Relaxed crystal structures

BaGa2Ge2 (I4/mmm), relaxed in r2SCAN:
{"group": "I4/mmm", "cell": {"a": 4.442, "c": 11.972}, "sites": [["Ba", "2a", 0, 0, 0], ["Ga", "4d", 0, 0.5, 0.25], ["Ge", "4e", 0, 0, 0.3678]]}

BaAl2Ge2 (P-3m1), relaxed in r2SCAN:
{"group": "P-3m1", "cell": {"a": 4.282, "c": 7.817}, "sites": [["Ba", "1a", 0, 0, 0], ["Al", "2d", "1/3", "2/3", 0.6197], ["Ge", "2d", "1/3", "2/3", 0.2846]]}

BaGa2Ge2 (Cmcm), relaxed in r2SCAN:
{"group": "Cmcm", "cell": {"a": 4.389, "b": 10.818, "c": 10.184}, "sites": [["Ba", "4c", 0, 0.0878, 0.25], ["Ga", "8f", 0, 0.3874, 0.0335], ["Ge", "8f", 0, 0.8005, 0.1246]]}

SrAl2Ge2 (P-3m1), relaxed in r2SCANh:
{"group": "P-3m1", "cell": {"a": 4.222, "c": 7.462}, "sites": [["Sr", "1a", 0, 0, 0], ["Al", "2d", "1/3", "2/3", 0.6238], ["Ge", "2d", "1/3", "2/3", 0.2741]]}
